Relaxed structures from a DFT study of an adlayer of SiF on Ir(211)

They can include metastable forms and reference structures, such as a clean host or a free molecule. Learned potentials proposed many of the starting structures, and made any amorphous part.

A slab (F14Ir72Si14), relaxed in rev-vdW-DF2 with the first 36 atoms held:
100
Lattice="10.5678 0 0 -2.1136 10.3543 0 0 0 25" pbc="T T F"
Ir 9.511 0.863 6
Ir 7.397 2.589 6
Ir 5.284 4.314 6
Ir 3.17 6.04 6
Ir 1.057 7.766 6
Ir -1.057 9.492 6
Ir 3.523 0 6.788
Ir 1.409 1.726 6.788
Ir -0.705 3.451 6.788
Ir 7.75 5.177 6.788
Ir 5.636 6.903 6.788
Ir 3.523 8.629 6.788
Ir 5.988 0.863 7.575
Ir 3.875 2.589 7.575
Ir 1.761 4.314 7.575
Ir -0.352 6.04 7.575
Ir 8.102 7.766 7.575
Ir 5.988 9.492 7.575
Ir 0 0 8.363
Ir 8.454 1.726 8.363
Ir 6.341 3.451 8.363
Ir 4.227 5.177 8.363
Ir 2.114 6.903 8.363
Ir 0 8.629 8.363
Ir 2.466 0.863 9.151
Ir 0.352 2.589 9.151
Ir 8.806 4.314 9.151
Ir 6.693 6.04 9.151
Ir 4.579 7.766 9.151
Ir 2.466 9.492 9.151
Ir 7.045 0 9.938
Ir 4.932 1.726 9.938
Ir 2.818 3.451 9.938
Ir 0.705 5.177 9.938
Ir -1.409 6.903 9.938
Ir 7.045 8.629 9.938
Ir 9.507 0.862 10.679
Ir 7.375 2.582 10.68
Ir 5.272 4.306 10.683
Ir 3.176 6.048 10.667
Ir 1.056 7.77 10.678
Ir -1.05 9.486 10.665
Ir 3.517 0.025 11.518
Ir 1.42 1.71 11.496
Ir 9.856 3.469 11.485
Ir 7.734 5.17 11.518
Ir 5.63 6.915 11.49
Ir 3.543 8.628 11.535
Ir 5.979 0.84 12.286
Ir 3.868 2.575 12.324
Ir 1.779 4.305 12.274
Ir -0.369 6.032 12.266
Ir 8.095 7.774 12.284
Ir 5.983 9.482 12.311
Ir 8.481 1.742 13.024
Ir 4.209 5.195 12.982
Ir 2.102 6.87 12.975
Ir -0.027 8.644 13.039
Ir -2.061 10.326 13.001
Ir 6.31 3.467 13.07
Ir 0.385 2.533 13.833
Ir 6.653 6.035 13.883
Ir 2.361 9.397 13.853
Ir 8.727 4.208 13.954
Ir 0.766 5.162 14.623
Ir 4.932 1.682 14.683
Ir -1.327 6.926 14.717
Ir 7.2 0.114 14.785
Ir 7.141 8.757 14.849
Ir 3.078 3.609 14.943
Si 9.61 0.838 14.999
Si 7.151 2.525 15.12
Si 1.025 7.645 15.139
Ir 2.083 0.225 15.192
Si 4.835 5.35 15.26
Ir 3.513 7.332 15.36
Si 1.374 2.369 15.915
Si 3.163 9.932 15.908
Si 9.537 4.931 16.02
Si 7.304 6.756 15.998
Si -1.391 8.964 16.013
Si 2.403 5.468 16.229
F 9.629 1.363 16.543
F 7.341 2.903 16.677
F 5.459 4.923 16.714
Si 4.119 2.472 16.761
F 0.888 7.872 16.789
Si 5.91 9.429 16.782
Si 2.888 0.601 17.277
Si 4.417 7.774 17.342
F 0.93 2.755 17.418
F 2.612 9.916 17.515
F 9.331 4.654 17.568
F 7.142 6.567 17.58
F -1.562 8.798 17.604
F 2.22 5.368 17.814
F 4.854 3.007 18.081
F 6.481 10.111 18.115
F 2.422 0.075 18.7
F 4.176 7.205 18.803

A slab (F14Ir72Si14), relaxed in rev-vdW-DF2 with the first 36 atoms held:
100
Lattice="10.5678 0 0 -2.1136 10.3543 0 0 0 25" pbc="T T F"
Ir 9.511 0.863 6
Ir 7.397 2.589 6
Ir 5.284 4.314 6
Ir 3.17 6.04 6
Ir 1.057 7.766 6
Ir -1.057 9.492 6
Ir 3.523 0 6.788
Ir 1.409 1.726 6.788
Ir -0.705 3.451 6.788
Ir 7.75 5.177 6.788
Ir 5.636 6.903 6.788
Ir 3.523 8.629 6.788
Ir 5.988 0.863 7.575
Ir 3.875 2.589 7.575
Ir 1.761 4.314 7.575
Ir -0.352 6.04 7.575
Ir 8.102 7.766 7.575
Ir 5.988 9.492 7.575
Ir 0 0 8.363
Ir 8.454 1.726 8.363
Ir 6.341 3.451 8.363
Ir 4.227 5.177 8.363
Ir 2.114 6.903 8.363
Ir 0 8.629 8.363
Ir 2.466 0.863 9.151
Ir 0.352 2.589 9.151
Ir 8.806 4.314 9.151
Ir 6.693 6.04 9.151
Ir 4.579 7.766 9.151
Ir 2.466 9.492 9.151
Ir 7.045 0 9.938
Ir 4.932 1.726 9.938
Ir 2.818 3.451 9.938
Ir 0.705 5.177 9.938
Ir -1.409 6.903 9.938
Ir 7.045 8.629 9.938
Ir 9.508 0.857 10.668
Ir 7.37 2.589 10.665
Ir 5.267 4.305 10.68
Ir 3.182 6.047 10.665
Ir 1.052 7.768 10.684
Ir -1.051 9.483 10.674
Ir 3.508 0.016 11.534
Ir 1.418 1.713 11.496
Ir -0.708 3.474 11.491
Ir 7.735 5.17 11.524
Ir 5.637 6.917 11.495
Ir 3.542 8.624 11.522
Ir 5.98 0.844 12.27
Ir 1.782 4.309 12.273
Ir -0.356 6.029 12.262
Ir 8.097 7.769 12.265
Ir 5.977 9.476 12.287
Ir 3.858 2.573 12.358
Ir 8.437 1.734 12.957
Ir 4.219 5.216 12.979
Ir 2.123 6.875 12.994
Ir -2.078 10.34 13.029
Ir 6.298 3.457 13.056
Ir 0.013 8.641 13.118
Ir 0.305 2.518 13.793
Ir 6.649 6.031 13.907
Ir 2.437 9.434 13.869
Ir 8.681 4.178 13.997
Ir 2.276 0.722 14.656
Ir 4.988 1.697 14.698
Ir 0.784 5.14 14.723
Ir -1.341 6.889 14.66
Ir 7.093 8.726 14.732
Ir 7.243 0.185 14.843
Si 9.512 0.92 14.997
Ir 3.227 3.659 14.96
Si 1.111 7.573 15.112
Si 7.189 2.598 15.182
Si 4.891 5.405 15.311
Si -1.228 9.243 15.304
Ir 3.575 7.394 15.375
Si 1.229 2.955 15.83
Si 9.468 4.976 16.037
Si 7.352 6.847 16.016
Si 3.218 9.941 15.958
Si 2.495 5.536 16.241
F 9.797 1.295 16.552
F 0.871 8.06 16.669
Si 4.187 2.492 16.772
F 7.341 2.935 16.759
F 5.481 4.99 16.796
Si 6.008 9.417 16.766
Si 2.661 0.83 16.944
F -1.379 9.261 16.929
F 0.952 2.855 17.419
Si 4.449 7.845 17.376
F 2.771 9.946 17.544
F 9.288 4.695 17.588
F 7.205 6.674 17.604
F 2.314 5.418 17.827
F 4.898 2.927 18.133
F 6.682 10.008 18.093
F 2.226 0.215 18.34
F 4.163 7.304 18.838
